Relaxed crystal structures

KScCr2O8 (P-3), relaxed in r2SCAN:
{"group": "P-3", "cell": {"a": 5.546, "c": 7.269}, "sites": [["K", "1b", 0, 0, 0.5], ["Sc", "1a", 0, 0, 0], ["Cr", "2d", "1/3", "2/3", 0.2497], ["O", "2d", "1/3", "2/3", 0.4689], ["O", "6g", 0.1585, 0.3416, 0.1759]]}

KScCr2O8 (C2/m), relaxed in r2SCAN:
{"group": "C2/m", "cell": {"a": 8.939, "b": 5.606, "c": 7.751, "beta": 93.6}, "sites": [["K", "2a", 0, 0, 0], ["Sc", "2c", 0, 0, 0.5], ["Cr", "4i", 0.3692, 0, 0.7168], ["O", "4i", 0.2282, 0, 0.5713], ["O", "4i", 0.3112, 0, 0.9072], ["O", "8j", 0.0281, 0.2569, 0.3086]]}

K2ScReO6 (Fm-3m), relaxed in r2SCAN:
{"group": "Fm-3m", "cell": {"a": 7.982}, "sites": [["K", "8c", 0.25, 0.25, 0.25], ["Sc", "4a", 0, 0, 0], ["Re", "4b", 0.5, 0.5, 0.5], ["O", "24e", 0.2649, 0, 0]]}

K2ScTcO6 (Fm-3m), relaxed in r2SCAN:
{"group": "Fm-3m", "cell": {"a": 7.971}, "sites": [["K", "8c", 0.25, 0.25, 0.25], ["Sc", "4a", 0, 0, 0], ["Tc", "4b", 0.5, 0.5, 0.5], ["O", "24e", 0.2648, 0, 0]]}

KScOsO6 (F-43m), relaxed in r2SCAN:
{"group": "F-43m", "cell": {"a": 7.875}, "sites": [["K", "4c", 0.25, 0.25, 0.25], ["Sc", "4a", 0, 0, 0], ["Os", "4b", 0.5, 0.5, 0.5], ["O", "24f", 0.2663, 0, 0]]}

K2ScReO6 (R-3m), relaxed in r2SCAN:
{"group": "R-3m", "cell": {"a": 5.829, "c": 28.587}, "sites": [["K", "6c", 0, 0, 0.1327], ["K", "6c", 0, 0, 0.2758], ["Sc", "6c", 0, 0, 0.4036], ["Re", "3a", 0, 0, 0], ["Re", "3b", 0, 0, 0.5], ["O", "18h", 0.1461, 0.8539, 0.4594], ["O", "18h", 0.1808, 0.8192, 0.6293]]}

K2ScReO6 (P4mm), relaxed in r2SCAN:
{"group": "P4mm", "cell": {"a": 5.674, "c": 4.082}, "sites": [["K", "2c", 0.5, 0, 0.53], ["Sc", "1a", 0, 0, 0.0065], ["Re", "1b", 0.5, 0.5, 0.0731], ["O", "1a", 0, 0, 0.5047], ["O", "1b", 0.5, 0.5, 0.5049], ["O", "4d", 0.273, 0.273, 0.0109]]}
